Relaxed structures from a DFT study of Pt on Si's site in SiO2 (P3221)

They can include metastable forms and reference structures, such as a clean host or a free molecule. Learned potentials proposed many of the starting structures, and made any amorphous part.

A periodic cell (O96PtSi47, charge +1, net moment 1 μB), relaxed in HSE06:
144
Lattice="-12.4556 4.3147 0 -2.4911 -12.9442 0 7.4733 4.3147 10.9336" pbc="T T T"
Pt -13.745 -6.531 0.014
Si -8.707 -6.363 0
Si -3.66 -6.408 0.011
Si -11.164 -2.075 0.006
Si -1.194 -2.059 0.007
Si -8.681 2.275 0.02
O -4.655 -10.511 0.683
O -9.747 -1.794 0.716
O -4.763 -1.786 0.737
O -12.219 2.523 0.702
O -7.245 2.559 0.688
O -7.357 -6.111 0.83
O -2.29 -6.064 0.779
O -9.929 -6.777 0.989
O -12.385 -5.696 1.025
O -4.814 -6.83 1.051
O -12.242 -2.53 1.115
O -7.252 -2.545 1.09
O -2.266 -2.488 1.131
O -9.729 1.803 1.148
O -4.721 1.849 1.097
O -2.193 -11.305 1.536
Si -6.195 -6.584 1.841
Si -1.195 -6.584 1.844
Si -8.657 -2.251 1.814
Si -3.698 -2.277 1.843
Si -11.171 2.04 1.832
Si -6.162 2.082 1.793
Si -11.205 -6.495 1.913
Si -3.78 -10.916 1.965
O -6.62 -7.973 2.537
O -1.7 -7.979 2.485
O -11.78 -7.885 2.463
O -4.151 -3.669 2.519
O -9.142 -3.611 2.532
O 0.797 -3.645 2.518
O -6.635 0.709 2.488
O -1.793 0.677 2.622
O -8.496 -1.091 2.924
O 1.383 -1.111 2.946
O -6.052 3.23 2.917
O -3.626 -9.698 2.985
O -6.013 -5.454 2.972
O -1.03 -5.479 3.005
O -3.608 -1.157 3.004
O -10.937 -5.444 3.084
Si -7.602 -8.626 3.636
Si -2.611 -8.618 3.65
Si -7.553 0.012 3.621
Si -10.141 4.319 3.635
Si -10.012 -4.272 3.71
Si -5.087 -4.332 3.657
Si -0.114 -4.33 3.663
Si -2.711 -0.05 3.74
O -8.55 -7.494 4.288
O -3.499 -7.475 4.333
O -6.027 -3.208 4.324
O -1.073 -3.222 4.332
O -8.485 1.111 4.343
O -10.956 -3.172 4.4
O -3.639 1.066 4.428
O 1.395 1.08 4.394
O -1.675 -9.333 4.743
O -6.607 -0.682 4.731
O -9.135 3.637 4.685
O -4.181 -4.995 4.818
O 0.839 -4.971 4.797
O -9.053 -4.949 4.809
O -1.735 -0.719 4.825
O -4.209 3.621 4.775
Si -8.644 -6.371 5.446
Si -6.154 -2.055 5.441
Si -8.645 2.293 5.426
Si -3.662 -6.365 5.486
Si 1.319 -6.332 5.512
Si -1.193 -2.09 5.473
Si -3.709 2.274 5.499
Si 1.293 2.263 5.487
O -7.202 -6.194 6.133
O 0.245 -1.817 6.135
O -2.26 2.542 6.144
O -7.222 2.627 6.113
O -2.263 -6.077 6.227
O -4.736 -1.827 6.178
O 2.727 2.531 6.167
O -9.736 -1.733 6.259
O -7.241 -2.509 6.545
O -4.722 -6.935 6.565
O 0.23 -6.826 6.592
O -2.233 -2.578 6.606
O 2.752 -2.474 6.56
O 0.228 1.839 6.616
O -7.232 6.121 6.552
O -4.75 1.857 6.656
Si -6.16 -6.703 7.239
Si -1.179 -6.56 7.321
Si -8.641 -2.286 7.3
Si -3.658 -2.284 7.284
Si 1.316 -2.244 7.261
Si -6.212 2.125 7.26
Si -1.212 2.093 7.289
Si 3.802 2.053 7.27
O -6.783 0.729 7.841
O -1.673 -7.925 8.016
O -9.129 -3.667 7.966
O -4.131 -3.668 7.987
O 0.846 -3.601 7.994
O -1.712 0.722 7.968
O 3.325 0.68 7.956
O -4.199 4.91 7.962
O -6.007 -5.546 8.362
O -1.009 -5.417 8.448
O -3.528 -1.138 8.41
O 1.415 -1.075 8.365
O 3.939 3.186 8.412
O -1.097 3.25 8.407
O 4.007 -5.528 8.507
O -6.121 3.195 8.459
Si -5.09 -4.426 9.01
Si -7.52 -0.022 9.039
Si 2.388 -8.65 9.098
Si -0.061 -4.306 9.127
Si -2.605 0 9.094
Si 2.401 -0.02 9.076
Si -5.133 4.284 9.124
Si -0.132 4.327 9.119
O -6.233 -3.263 9.451
O 1.463 -7.532 9.799
O -3.549 1.074 9.833
O 1.505 1.078 9.837
O -6.036 5.419 9.822
O -1.059 5.456 9.818
O -1.014 -3.239 9.87
O -6.222 -0.643 9.9
O 4.074 -3.361 9.966
O 3.361 -0.797 10.114
O 0.928 -4.992 10.21
O -1.627 -0.688 10.176
O -4.186 3.597 10.229
O 0.797 3.601 10.22
O 5.827 3.631 10.227
O -4.274 -4.978 10.278
Si 1.351 -6.374 10.912
Si 1.307 2.245 10.931

A periodic cell (O96PtSi47, net moment 2 μB), relaxed in HSE06:
144
Lattice="-12.4556 4.3147 0 -2.4911 -12.9442 0 7.4733 4.3147 10.9336" pbc="T T T"
Si -6.132 -10.672 0.046
Pt -13.691 -6.435 0.033
Si -6.208 -2.066 0.015
Si -1.144 -2.011 0.006
Si -8.622 -6.448 0.085
O -2.269 -6.215 0.548
O -7.168 -6.139 0.706
O -9.769 -1.846 0.702
O -4.778 -1.816 0.713
O -7.224 2.582 0.66
O -4.728 -10.39 0.782
O -12.082 -7.052 0.766
O -12.21 2.62 0.759
O -12.269 -2.604 1.048
O -9.71 1.863 1.045
O -4.713 -6.884 1.131
O -7.274 -2.539 1.129
O -2.254 -2.445 1.086
O -4.751 1.798 1.116
O -9.548 -6.944 1.308
O -2.153 -10.729 1.677
Si -1.238 -6.591 1.733
Si -8.701 -2.28 1.829
Si -3.673 -2.233 1.81
Si -11.097 2.114 1.814
Si -6.186 2.08 1.794
Si -6.124 -6.599 1.853
Si -3.749 -10.704 2.016
Si -11.015 -6.849 1.96
O -1.756 -7.886 2.537
O -9.204 -3.63 2.547
O -4.11 -3.607 2.525
O -11.564 0.72 2.475
O -6.727 0.724 2.474
O -6.621 -7.94 2.593
O -1.701 0.813 2.606
O -1.077 -5.339 2.739
O -11.116 -5.447 2.753
O -5.965 -5.425 2.948
O -8.552 -1.108 2.927
O -3.529 -1.071 2.921
O 1.552 -1.072 2.949
O -6.021 3.207 2.932
O -8.791 4.869 2.959
O -3.806 -9.54 3.13
Si -0.107 -4.315 3.518
Si -10.206 -4.383 3.562
Si -5.065 -4.281 3.636
Si -7.611 0.005 3.614
Si -7.574 -8.663 3.679
Si -2.662 -8.546 3.702
Si -2.603 0.013 3.671
Si -10.008 4.258 3.824
O -11.232 -3.344 4.245
O -1.005 -3.197 4.245
O -6.04 -3.174 4.282
O -8.517 -7.578 4.394
O -3.48 -7.383 4.434
O -8.561 1.077 4.357
O 1.489 1.102 4.393
O -3.579 1.025 4.45
O 0.758 -5.101 4.625
O -1.712 -9.329 4.745
O -9.302 -5.1 4.692
O -6.623 -0.659 4.705
O -1.585 -0.684 4.705
O -4.146 -4.895 4.81
O -4.19 3.55 4.809
O -9.292 3.511 5.049
Si 1.203 -6.472 5.338
Si -1.105 -2.06 5.382
Si -6.156 -2.03 5.414
Si -8.728 -6.394 5.461
Si -3.685 -6.251 5.544
Si -3.708 2.201 5.543
Si 1.288 2.275 5.48
Si -8.702 2.118 5.579
O -9.765 -1.996 5.918
O -4.732 -1.808 6.138
O 0.316 -1.838 6.108
O -7.326 -6.047 6.181
O 2.69 2.58 6.216
O -2.294 -6.006 6.311
O -7.268 2.357 6.259
O -2.29 2.458 6.257
O 0.19 -6.831 6.539
O -7.255 -2.479 6.504
O -2.189 -2.51 6.471
O -4.813 -6.76 6.573
O 0.22 1.789 6.586
O -7.289 6.082 6.586
O 2.72 -2.737 6.688
O -4.762 1.74 6.675
Si -8.721 -2.228 7.117
Si -3.608 -2.308 7.187
Si -1.193 -6.592 7.329
Si -6.234 -6.506 7.279
Si 1.295 -2.307 7.305
Si -1.184 2.009 7.34
Si 3.768 2.097 7.314
Si -6.178 2.003 7.389
O -3.979 -3.775 7.76
O -1.675 -7.997 7.958
O 3.331 -7.83 7.994
O 3.703 -5.199 8.006
O 0.7 -3.615 8.019
O -4.193 5.068 7.998
O -1.6 0.629 8.068
O 3.279 0.757 8.056
O -6.615 0.673 8.203
O -6.066 -5.325 8.368
O -3.457 -1.208 8.36
O 1.448 -1.102 8.369
O -1.057 3.173 8.449
O -6.067 3.253 8.4
O 3.97 3.277 8.394
O -1.001 -5.536 8.529
Si -4.975 -4.274 8.927
Si 4.586 -4.291 8.991
Si 2.43 -8.578 9.1
Si -2.573 -0.103 9.129
Si 2.324 0.021 9.123
Si -5.087 4.315 9.111
Si -0.111 4.295 9.11
Si -0.121 -4.359 9.179
O -5.73 -2.882 9.31
O 3.7 -3.106 9.638
O -3.547 0.989 9.81
O 1.352 1.105 9.812
O -1.028 5.435 9.779
O 1.505 -7.511 9.868
O -1.085 -3.301 9.912
O -5.969 5.407 9.893
O -4.146 -4.991 10.106
O 5.007 -5.237 10.229
O -4.136 3.539 10.156
O 5.896 3.647 10.164
O 0.893 -4.985 10.266
O -1.719 -0.802 10.31
O 3.224 -0.645 10.288
O 0.81 3.631 10.255
Si 3.722 -2.062 10.872
Si -3.695 2.178 10.894
Si -1.164 6.619 10.863

A periodic cell (O96PtSi47, charge -1, net moment 1 μB), relaxed in HSE06:
144
Lattice="-12.4556 4.3147 0 -2.4911 -12.9442 0 7.4733 4.3147 10.9336" pbc="T T T"
Si -6.206 -2.073 0.02
Si -1.124 -1.988 0.023
Si -6.137 -10.67 0.074
Si -8.663 -6.478 0.104
Pt -13.668 -6.433 0.083
O -2.284 -6.227 0.548
O -7.197 -6.164 0.708
O -9.784 -1.859 0.698
O -4.78 -1.826 0.724
O -7.223 2.602 0.671
O -4.775 -10.365 0.849
O -12.211 2.651 0.804
O -12.185 -7.338 0.969
O -12.282 -2.62 1.032
O -9.71 1.882 1.008
O -4.731 -6.903 1.102
O -7.285 -2.522 1.13
O -2.25 -2.429 1.085
O -4.775 1.762 1.111
O -9.575 -6.977 1.322
O -2.164 -10.681 1.716
Si -1.245 -6.593 1.725
Si -6.132 -6.613 1.836
Si -8.718 -2.286 1.829
Si -3.664 -2.231 1.814
Si -6.195 2.076 1.799
Si -11.063 2.155 1.824
Si -3.733 -10.679 2.034
Si -11.06 -6.923 1.983
O -9.208 -3.639 2.543
O -4.087 -3.614 2.52
O -6.761 0.724 2.467
O -11.521 0.753 2.487
O -6.618 -7.945 2.6
O -1.771 -7.847 2.58
O -1.705 0.831 2.626
O -11.134 -5.456 2.701
O -1.049 -5.31 2.69
O -5.954 -5.427 2.92
O -8.58 -1.109 2.924
O -3.524 -1.071 2.926
O -5.999 3.187 2.949
O -10.811 3.262 2.962
O -3.836 -9.526 3.17
O -8.651 4.908 3.163
Si -10.226 -4.42 3.529
Si -0.077 -4.309 3.496
Si -5.056 -4.289 3.618
Si -7.635 0.001 3.612
Si -7.552 -8.681 3.692
Si -2.676 -8.548 3.722
Si -2.594 0.014 3.676
Si -9.946 4.274 3.874
O -11.237 -3.374 4.233
O -0.98 -3.205 4.238
O -6.031 -3.175 4.251
O -8.474 -7.605 4.439
O -8.573 1.074 4.365
O 1.509 1.096 4.424
O -3.491 -7.397 4.483
O -3.582 0.992 4.486
O 0.772 -5.126 4.594
O -9.315 -5.137 4.657
O -6.637 -0.671 4.687
O -1.571 -0.695 4.699
O -1.712 -9.33 4.758
O -4.143 -4.9 4.796
O -4.156 3.529 4.807
O -9.323 3.487 5.132
Si 1.209 -6.495 5.317
Si -1.103 -2.073 5.377
Si -6.158 -2.04 5.393
Si -8.727 -6.399 5.464
Si 1.296 2.279 5.491
Si -3.691 -6.24 5.564
Si -8.717 2.088 5.613
Si -3.703 2.182 5.563
O -9.763 -2.026 5.901
O 0.301 -1.85 6.13
O -4.734 -1.798 6.108
O -7.34 -6.015 6.199
O 2.69 2.602 6.239
O -2.295 -5.991 6.321
O -7.282 2.315 6.292
O -2.285 2.431 6.281
O -2.206 -2.536 6.438
O 0.186 -6.832 6.519
O -7.253 -2.512 6.47
O -4.824 -6.715 6.601
O 0.232 1.787 6.602
O -7.292 6.087 6.593
O 2.692 -2.791 6.694
O -4.766 1.753 6.694
Si -8.703 -2.203 7.103
Si -3.622 -2.319 7.162
Si -1.189 -6.596 7.322
Si -6.248 -6.46 7.306
Si 1.289 -2.32 7.32
Si 3.776 2.12 7.328
Si -6.183 1.992 7.424
Si -1.171 1.993 7.357
O -4.006 -3.786 7.71
O -1.674 -8.006 7.941
O 3.75 -5.134 7.906
O 3.345 -7.786 8.009
O -4.193 5.098 8.01
O 0.681 -3.609 8.053
O -1.57 0.614 8.093
O 3.284 0.79 8.087
O -3.437 -1.21 8.32
O -6.581 0.683 8.265
O -6.093 -5.285 8.396
O 1.467 -1.096 8.358
O -6.074 3.286 8.39
O 3.996 3.31 8.394
O -0.987 -5.559 8.535
O -1.048 3.164 8.461
Si -4.975 -4.233 8.934
Si 4.601 -4.325 9.028
Si 2.457 -8.547 9.11
Si -2.574 -0.122 9.127
Si 2.332 0.021 9.132
Si -5.084 4.327 9.113
Si -0.094 4.287 9.107
Si -0.138 -4.369 9.202
O -5.646 -2.842 9.353
O 3.693 -3.088 9.593
O -3.544 0.983 9.792
O 1.343 1.087 9.83
O -0.998 5.415 9.797
O 1.522 -7.497 9.887
O -1.122 -3.323 9.919
O -5.941 5.419 9.923
O -4.082 -5.011 10.026
O -4.136 3.525 10.141
O 4.909 -5.28 10.223
O 0.844 3.621 10.238
O 5.914 3.656 10.166
O 0.866 -4.985 10.298
O -1.746 -0.828 10.32
O 3.225 -0.646 10.297
Si 3.716 -2.084 10.848
Si -1.146 6.635 10.843
Si -3.707 2.161 10.882

A periodic cell (O96PtSi47, charge +1, net moment 1 μB), relaxed in DD-r2SCAN (41.7% exact exchange):
144
Lattice="-12.2604 4.2471 0 -2.4521 -12.7414 0 7.3562 4.2471 10.7833" pbc="T T T"
Pt -13.523 -6.414 0.012
Si -3.587 -6.277 0.013
Si -10.98 -2.025 0.008
Si -1.164 -2.005 0.005
Si -8.535 2.272 0.018
O -4.541 -10.332 0.646
O -7.09 2.534 0.645
O -2.192 -5.967 0.722
O -9.547 -1.769 0.664
O -4.64 -1.76 0.683
O -11.983 2.485 0.655
O -7.177 -6.007 0.763
O -9.715 -6.677 1.023
O -12.153 -5.615 0.988
O -4.675 -6.724 1.093
O -11.997 -2.504 1.148
O -7.089 -2.503 1.117
O -4.606 1.825 1.112
O -2.185 -2.452 1.152
O -9.534 1.786 1.167
O -2.136 -11.125 1.528
Si -6.081 -6.501 1.817
Si -1.161 -6.506 1.821
Si -3.629 -2.265 1.815
Si -8.51 -2.239 1.79
Si -10.985 1.99 1.808
Si -6.056 2.031 1.767
Si -3.716 -10.766 1.939
Si -11.011 -6.417 1.899
O -1.708 -7.893 2.413
O -11.618 -7.797 2.398
O -4.108 -3.655 2.446
O -6.557 0.658 2.409
O -6.549 -7.886 2.46
O -9.022 -3.598 2.462
O 0.765 -3.625 2.45
O -1.793 0.62 2.538
O -8.393 -1.112 2.921
O 1.33 -1.125 2.941
O -5.984 3.137 2.919
O -3.6 -9.589 2.991
O -5.949 -5.407 2.974
O -1.037 -5.431 2.999
O -3.584 -1.18 2.997
O -10.787 -5.397 3.088
Si -7.512 -8.488 3.587
Si -2.606 -8.48 3.601
Si -5.033 -4.263 3.606
Si -0.138 -4.261 3.612
Si -7.462 0.015 3.567
Si -10.017 4.258 3.587
Si -9.879 -4.205 3.662
Si -2.699 -0.049 3.683
O -8.443 -7.336 4.194
O -3.481 -7.314 4.233
O -5.954 -3.115 4.226
O -1.081 -3.133 4.237
O -8.377 1.138 4.242
O -10.811 -3.085 4.303
O -3.606 1.095 4.324
O 1.34 1.114 4.298
O -1.676 -9.133 4.72
O -6.522 -0.626 4.697
O -9.023 3.627 4.662
O -4.161 3.614 4.745
O -4.136 -4.873 4.788
O 0.801 -4.853 4.766
O -8.925 -4.828 4.782
O -1.732 -0.667 4.789
Si -8.497 2.285 5.35
Si -8.495 -6.25 5.372
Si -3.594 -6.24 5.41
Si 1.311 -6.21 5.436
Si -6.04 -1.995 5.362
Si -1.16 -2.03 5.393
Si -3.639 2.264 5.419
Si 1.28 2.26 5.416
O -7.043 -6.105 6.013
O 0.289 -1.776 6.008
O -2.183 2.508 6.026
O 2.724 2.501 6.05
O -7.064 2.597 5.991
O -2.177 -5.981 6.096
O -4.609 -1.788 6.052
O -9.533 -1.705 6.131
O -4.599 -6.824 6.515
O 0.277 -6.72 6.544
O -7.073 -2.471 6.49
O 2.755 -2.436 6.505
O -7.077 6.023 6.498
O -2.145 -2.533 6.551
O -4.634 1.826 6.591
O 0.265 1.813 6.565
Si -6.05 -6.625 7.143
Si -1.149 -6.479 7.219
Si -8.487 -2.272 7.196
Si -3.585 -2.273 7.18
Si 1.307 -2.23 7.155
Si -1.187 2.04 7.191
Si 3.753 2.003 7.171
Si -6.103 2.073 7.153
O -6.697 0.683 7.684
O -4.089 -3.66 7.822
O -9.002 -3.646 7.822
O 0.806 -3.589 7.832
O 3.245 0.632 7.81
O -1.715 0.669 7.818
O -4.15 4.787 7.824
O -1.676 -7.841 7.866
O -5.945 -5.5 8.285
O -3.498 -1.17 8.338
O 1.37 -1.105 8.29
O 3.856 3.102 8.333
O -1.112 3.161 8.333
O 3.923 -5.473 8.417
O -1.022 -5.371 8.368
O -6.049 3.106 8.372
Si -5.037 -4.359 8.879
Si -7.432 -0.014 8.899
Si 2.329 -8.511 8.973
Si -0.088 -4.235 8.993
Si -2.598 0 8.968
Si 2.33 -0.014 8.952
Si -5.08 4.214 9
Si -0.162 4.263 8.996
O -6.146 -3.182 9.297
O 1.424 -7.368 9.629
O -5.97 5.373 9.647
O -1.07 5.415 9.65
O -1.024 -3.14 9.684
O -3.531 1.097 9.656
O 1.44 1.109 9.654
O 3.976 -3.257 9.776
O -6.151 -0.6 9.784
O 3.277 -0.725 10.029
O 0.893 -4.865 10.099
O -1.633 -0.627 10.079
O -4.153 3.579 10.135
O 0.76 3.593 10.12
O 5.717 3.617 10.122
O -4.227 -4.854 10.16
Si 1.344 -6.244 10.761
Si -1.197 -1.989 10.78
Si 1.295 2.237 10.779

A periodic cell (O96PtSi47, net moment 2 μB), relaxed in DD-r2SCAN (41.7% exact exchange):
144
Lattice="-12.2604 4.2471 0 -2.4521 -12.7414 0 7.3562 4.2471 10.7833" pbc="T T T"
Si -6.024 -10.488 0.048
Pt -13.448 -6.282 0.02
Si -6.084 -1.998 0.017
Si -1.107 -1.95 0.001
Si -8.467 -6.319 0.089
O -2.184 -6.111 0.506
O -7.068 2.561 0.62
O -11.799 -6.827 0.666
O -7.002 -6.038 0.662
O -9.56 -1.812 0.659
O -4.646 -1.768 0.675
O -11.958 2.576 0.7
O -4.614 -10.253 0.757
O -4.585 -6.775 1.149
O -12.027 -2.548 1.084
O -7.102 -2.495 1.148
O -2.161 -2.404 1.111
O -9.501 1.833 1.096
O -4.641 1.752 1.126
O -9.335 -6.833 1.333
O -2.073 -10.593 1.667
Si -1.208 -6.502 1.716
Si -6.007 -6.512 1.829
Si -8.54 -2.265 1.805
Si -3.589 -2.214 1.791
Si -6.079 2.029 1.767
Si -10.914 2.051 1.797
Si -10.815 -6.752 1.926
Si -3.658 -10.578 1.991
O -11.414 0.656 2.398
O -6.649 0.679 2.4
O -6.528 -7.851 2.527
O -1.748 -7.802 2.468
O -9.067 -3.615 2.474
O -4.055 -3.589 2.455
O -1.653 0.739 2.552
O -10.945 -5.409 2.785
O -1.104 -5.289 2.756
O -8.714 4.73 2.827
O -5.89 -5.369 2.942
O -8.434 -1.13 2.928
O -3.482 -1.094 2.931
O -5.94 3.118 2.928
O 1.469 -1.112 2.967
O -3.748 -9.445 3.115
Si -10.054 -4.305 3.527
Si -0.141 -4.239 3.479
Si -7.48 -8.518 3.63
Si -4.999 -4.211 3.587
Si -7.513 0.008 3.567
Si -2.577 0.017 3.636
Si -2.639 -8.415 3.651
Si -9.887 4.184 3.766
O -1.011 -3.082 4.149
O -11.065 -3.237 4.154
O -5.952 -3.08 4.191
O -8.427 -7.41 4.281
O -3.455 -7.236 4.332
O -8.452 1.097 4.269
O -3.541 1.079 4.333
O 1.447 1.116 4.308
O 0.711 -4.969 4.617
O -1.689 -9.139 4.719
O -9.158 -4.957 4.685
O -6.528 -0.602 4.675
O -1.604 -0.623 4.731
O -4.093 -4.78 4.777
O -4.152 3.558 4.796
O -9.144 3.503 5
Si 1.204 -6.337 5.271
Si -6.036 -1.97 5.342
Si -1.075 -2.004 5.328
Si -8.564 -6.265 5.384
Si 1.295 2.264 5.41
Si -3.596 -6.131 5.466
Si -8.542 2.118 5.498
Si -3.632 2.204 5.466
O -9.56 -1.938 5.793
O -7.133 -5.972 6.032
O -4.604 -1.776 6.029
O 0.359 -1.81 6.004
O -7.094 2.333 6.122
O -2.199 2.427 6.132
O 2.716 2.538 6.091
O -2.18 -5.913 6.165
O -2.101 -2.5 6.439
O -7.096 -2.433 6.444
O 0.259 -6.733 6.501
O -4.659 -6.65 6.54
O 0.277 1.773 6.544
O -7.103 5.998 6.545
O 2.734 -2.674 6.632
O -4.631 1.711 6.617
Si -8.571 -2.218 7.013
Si -3.532 -2.297 7.103
Si -1.145 -6.503 7.23
Si -6.106 -6.431 7.173
Si 1.297 -2.287 7.216
Si -1.144 1.968 7.244
Si 3.738 2.038 7.218
Si -6.062 1.953 7.28
O -3.942 -3.748 7.649
O -1.667 -7.894 7.824
O -9.006 -3.526 7.819
O -4.13 4.944 7.85
O 0.695 -3.599 7.886
O -1.584 0.593 7.934
O 3.222 0.693 7.902
O 3.612 -5.178 7.957
O -6.54 0.625 8.043
O -6.006 -5.273 8.276
O -3.411 -1.221 8.285
O 1.398 -1.113 8.301
O -5.988 3.167 8.318
O 3.883 3.175 8.335
O -1.001 -5.471 8.443
O -1.061 3.101 8.371
Si -4.941 -4.205 8.811
Si 4.485 -4.217 8.874
Si 2.369 -8.442 8.97
Si -2.549 -0.093 9.013
Si 2.274 0.026 9.001
Si -0.131 4.24 8.991
Si -5.027 4.254 8.982
Si -0.135 -4.284 9.06
O -5.7 -2.818 9.149
O 3.622 -3.011 9.477
O -3.514 1.016 9.65
O 1.331 1.144 9.643
O -1.038 5.392 9.62
O 1.463 -7.337 9.675
O -1.087 -3.2 9.74
O -5.901 5.377 9.7
O -4.135 -4.876 10.015
O -4.092 3.535 10.063
O 5.787 3.649 10.069
O 4.921 -5.08 10.151
O 0.856 -4.863 10.177
O -1.706 -0.74 10.217
O 3.163 -0.592 10.184
O 0.783 3.625 10.152
Si 3.683 -2.003 10.725
Si -1.139 6.543 10.726
Si -3.62 2.175 10.753

A periodic cell (O96PtSi47, charge -1, net moment 1 μB), relaxed in DD-r2SCAN (41.7% exact exchange):
144
Lattice="-12.2604 4.2471 0 -2.4521 -12.7414 0 7.3562 4.2471 10.7833" pbc="T T T"
Si -6.078 -2.011 0.016
Si -1.096 -1.928 0.031
Si -6.022 -10.483 0.07
Si -8.529 -6.351 0.108
Pt -13.41 -6.282 0.135
O -2.203 -6.097 0.511
O -9.584 -1.821 0.646
O -7.033 2.576 0.624
O -7.059 -6.055 0.673
O -4.642 -1.792 0.681
O -11.957 2.611 0.737
O -4.632 -10.222 0.784
O -11.984 -7.278 0.985
O -9.481 1.887 1.049
O -4.615 -6.766 1.116
O -12.048 -2.58 1.054
O -7.117 -2.469 1.143
O -2.15 -2.397 1.136
O -4.634 1.714 1.138
O -9.397 -6.88 1.332
Si -1.215 -6.498 1.704
O -2.093 -10.519 1.759
Si -6.028 -6.515 1.812
Si -8.562 -2.26 1.794
Si -3.583 -2.217 1.803
Si -6.066 2.024 1.776
Si -10.864 2.118 1.798
Si -3.657 -10.533 2.013
Si -10.868 -6.858 1.991
O -11.341 0.717 2.417
O -6.673 0.681 2.395
O -6.521 -7.855 2.523
O -1.781 -7.742 2.519
O -9.072 -3.615 2.461
O -4.049 -3.594 2.461
O -1.688 0.78 2.567
O -10.975 -5.404 2.705
O -1.042 -5.25 2.697
O -5.899 -5.365 2.923
O -8.471 -1.116 2.911
O -3.484 -1.094 2.939
O -5.904 3.097 2.948
O 1.577 -1.051 2.959
O -3.817 -9.401 3.148
O -8.507 4.778 3.154
Si -10.08 -4.336 3.48
Si -0.085 -4.221 3.452
Si -7.443 -8.533 3.642
Si -5.013 -4.211 3.579
Si -7.546 0.016 3.557
Si -2.575 0.019 3.642
Si -2.679 -8.4 3.671
Si -9.826 4.209 3.85
O -11.059 -3.254 4.145
O -0.979 -3.089 4.134
O -5.969 -3.073 4.165
O -8.356 -7.43 4.332
O -8.472 1.115 4.26
O 1.463 1.128 4.341
O -3.49 -7.232 4.386
O -3.554 1.036 4.386
O -9.181 -4.998 4.633
O 0.749 -4.978 4.587
O -1.722 -9.131 4.732
O -6.569 -0.604 4.664
O -1.575 -0.632 4.71
O -4.116 -4.771 4.777
O -4.095 3.541 4.788
O -9.25 3.458 5.135
Si 1.217 -6.349 5.257
Si -6.053 -1.967 5.323
Si -1.069 -2.018 5.317
Si -8.565 -6.261 5.389
Si 1.293 2.286 5.421
Si -3.623 -6.108 5.497
Si -8.576 2.08 5.536
Si -3.623 2.188 5.49
O -9.56 -1.953 5.813
O 0.348 -1.843 6.027
O -4.612 -1.744 5.98
O -7.161 -5.907 6.074
O -7.122 2.321 6.135
O 2.709 2.588 6.107
O -2.2 -5.889 6.183
O -2.191 2.392 6.163
O -2.127 -2.517 6.39
O -7.092 -2.448 6.434
O 0.242 -6.722 6.472
O -7.118 6.012 6.543
O -4.688 -6.594 6.581
O 2.713 -2.778 6.646
O -4.645 1.747 6.636
O 0.295 1.778 6.568
Si -8.555 -2.21 7.033
Si -3.556 -2.292 7.058
Si -1.152 -6.504 7.22
Si -6.134 -6.364 7.219
Si 1.296 -2.324 7.23
Si 3.731 2.068 7.224
Si -1.126 1.949 7.268
Si -6.083 1.962 7.298
O -3.996 -3.736 7.578
O -1.671 -7.907 7.794
O -8.991 -3.527 7.829
O 0.669 -3.613 7.919
O 3.207 0.727 7.907
O -4.151 4.993 7.871
O 3.651 -5.177 7.968
O -1.542 0.571 7.963
O -6.535 0.639 8.053
O -3.4 -1.212 8.229
O -6.033 -5.218 8.329
O 1.424 -1.127 8.287
O -6.015 3.207 8.307
O 3.889 3.197 8.347
O -1.05 3.087 8.39
O -1.001 -5.503 8.456
Si -4.929 -4.148 8.824
Si 4.519 -4.234 8.937
Si 2.381 -8.424 8.985
Si -2.556 -0.109 9.004
Si 2.276 0.022 8.997
Si -0.105 4.227 8.985
Si -5.043 4.273 8.988
Si -0.164 -4.3 9.087
O -5.585 -2.768 9.241
O 3.617 -2.984 9.439
O -3.513 1.021 9.611
O -0.995 5.363 9.644
O 1.474 -7.312 9.677
O -1.13 -3.217 9.742
O 1.312 1.116 9.655
O -5.896 5.393 9.736
O -4.008 -4.891 9.897
O -4.111 3.524 10.051
O 0.838 3.613 10.123
O 5.775 3.657 10.096
O 4.953 -4.995 10.215
O 0.812 -4.863 10.22
O -1.763 -0.77 10.231
O 3.169 -0.58 10.18
Si 3.677 -2.009 10.701
Si -3.641 2.158 10.731
Si -1.091 6.566 10.694
